Relaxed surfaces of In2Rh2Sn (P21/m)

Miller indices refer to the conventional cell with roughly a = 7.8 Å, b = 4.5 Å, c = 5.5 Å, beta = 90.2°. A slab's termination, or an adsorbate's site, needn't be the most stable one. Unless it was free, the lattice is the bulk crystal's, which may come from another functional.

A (001) slab (8 In, 8 Rh and 4 Sn atoms), relaxed in r2SCAN:
20
Lattice="4.4859 0 0 0 7.8023 0 0 0 23.6499" pbc="T T F"
In 3.364 7.174 7.192
Sn 1.121 3.209 7.261
Rh 1.121 0.675 8.235
Rh 3.364 4.49 8.262
In 1.121 5.864 8.965
In 3.364 1.91 9.142
Rh 1.121 3.3 10.025
Rh 3.364 7.089 9.972
In 1.121 0.585 10.963
Sn 3.364 4.582 10.95
Sn 1.121 3.175 12.7
In 3.364 7.172 12.687
Rh 3.364 4.458 13.625
Rh 1.121 0.669 13.678
In 1.121 5.848 14.508
In 3.364 1.893 14.685
Rh 1.121 3.268 15.388
Rh 3.364 7.083 15.415
Sn 3.364 4.548 16.389
In 1.121 0.584 16.458

A (001) slab with H added as an adsorbate (1 H, 16 In, 16 Rh and 8 Sn atoms), relaxed in r2SCAN with the first 20 atoms held:
41
Lattice="-8.9719 0 0 -4.4859 -7.8023 0 0 0 23.6499" pbc="T T F"
In -5.607 -0.629 5.942
In -1.121 -0.629 5.942
Sn -7.85 -4.593 6.011
Sn -3.364 -4.593 6.011
Rh -12.336 -7.128 6.985
Rh -7.85 -7.128 6.985
Rh -10.093 -3.313 7.012
Rh -5.607 -3.313 7.012
In -7.85 -1.938 7.715
In -3.364 -1.938 7.715
In -10.093 -5.892 7.892
In -5.607 -5.892 7.892
Rh -5.607 -0.714 8.722
Rh -1.121 -0.714 8.722
Rh -7.85 -4.502 8.775
Rh -3.364 -4.502 8.775
In -12.336 -7.217 9.713
In -7.85 -7.217 9.713
Sn -10.093 -3.22 9.7
Sn -5.607 -3.22 9.7
Sn -7.85 -4.628 11.447
Sn -3.364 -4.63 11.448
In -5.597 -0.612 11.433
In -1.132 -0.612 11.433
Rh -12.336 -7.126 12.435
Rh -7.85 -7.118 12.427
Rh -10.11 -3.339 12.384
Rh -5.59 -3.339 12.384
In -7.85 -1.954 13.165
In -3.364 -1.941 13.25
In -10.104 -5.897 13.435
In -5.597 -5.897 13.435
Rh -7.851 -4.525 14.146
Rh -3.365 -4.496 14.229
Rh -5.61 -0.708 14.17
Rh -1.119 -0.708 14.171
Sn -10.041 -3.216 15.127
Sn -5.66 -3.216 15.127
In -12.336 -7.334 15.211
In -7.85 -7.219 15.188
H -3.356 -5.125 15.737

A (001) slab with S added as an adsorbate (16 In, 16 Rh, 1 S and 8 Sn atoms), relaxed in r2SCAN with the first 20 atoms held:
41
Lattice="-8.9719 0 0 -4.4859 -7.8023 0 0 0 23.6499" pbc="T T F"
In -5.607 -0.629 5.942
In -1.121 -0.629 5.942
Sn -7.85 -4.593 6.011
Sn -3.364 -4.593 6.011
Rh -12.336 -7.128 6.985
Rh -7.85 -7.128 6.985
Rh -10.093 -3.313 7.012
Rh -5.607 -3.313 7.012
In -7.85 -1.938 7.715
In -3.364 -1.938 7.715
In -10.093 -5.892 7.892
In -5.607 -5.892 7.892
Rh -5.607 -0.714 8.722
Rh -1.121 -0.714 8.722
Rh -7.85 -4.502 8.775
Rh -3.364 -4.502 8.775
In -12.336 -7.217 9.713
In -7.85 -7.217 9.713
Sn -10.093 -3.22 9.7
Sn -5.607 -3.22 9.7
Sn -7.845 -4.62 11.438
Sn -3.37 -4.62 11.438
In -5.607 -0.64 11.447
In -1.122 -0.634 11.429
Rh -5.607 -3.355 12.373
Rh -10.093 -3.33 12.351
Rh -12.331 -7.129 12.464
Rh -7.856 -7.129 12.464
In -10.094 -5.899 13.305
In -7.819 -1.938 13.271
In -3.396 -1.938 13.271
In -5.608 -5.954 13.445
Rh -7.84 -4.526 14.122
Rh -3.376 -4.526 14.121
Rh -1.121 -0.89 14.135
Rh -5.608 -0.666 14.227
Sn -10.094 -3.39 15.114
Sn -5.607 -3.256 15.133
In -12.266 -7.082 15.321
In -7.921 -7.081 15.321
S -5.607 -7.774 16.346

A (001) slab with S added as an adsorbate (16 In, 16 Rh, 1 S and 8 Sn atoms), relaxed in r2SCAN with the first 20 atoms held:
41
Lattice="-8.9719 0 0 -4.4859 -7.8023 0 0 0 23.6499" pbc="T T F"
In -5.607 -0.629 5.942
In -1.121 -0.629 5.942
Sn -7.85 -4.593 6.011
Sn -3.364 -4.593 6.011
Rh -12.336 -7.128 6.985
Rh -7.85 -7.128 6.985
Rh -10.093 -3.313 7.012
Rh -5.607 -3.313 7.012
In -7.85 -1.938 7.715
In -3.364 -1.938 7.715
In -10.093 -5.892 7.892
In -5.607 -5.892 7.892
Rh -5.607 -0.714 8.722
Rh -1.121 -0.714 8.722
Rh -7.85 -4.502 8.775
Rh -3.364 -4.502 8.775
In -12.336 -7.217 9.713
In -7.85 -7.217 9.713
Sn -10.093 -3.22 9.7
Sn -5.607 -3.22 9.7
Sn -7.85 -4.638 11.441
Sn -3.364 -4.646 11.445
In -5.604 -0.604 11.429
In -1.125 -0.604 11.429
Rh -7.85 -7.113 12.428
Rh -10.089 -3.354 12.368
Rh -5.612 -3.354 12.368
Rh -12.336 -7.135 12.497
In -7.85 -1.963 13.138
In -3.364 -1.927 13.195
In -10.125 -5.914 13.487
In -5.576 -5.914 13.487
Rh -7.85 -4.55 14.13
Rh -3.364 -4.399 14.141
Rh -5.611 -0.739 14.155
Rh -1.118 -0.739 14.155
Sn -10.003 -3.222 15.15
Sn -5.698 -3.222 15.15
In -7.85 -7.264 15.202
In -12.336 -7.471 15.364
S -3.364 -5.215 16.375
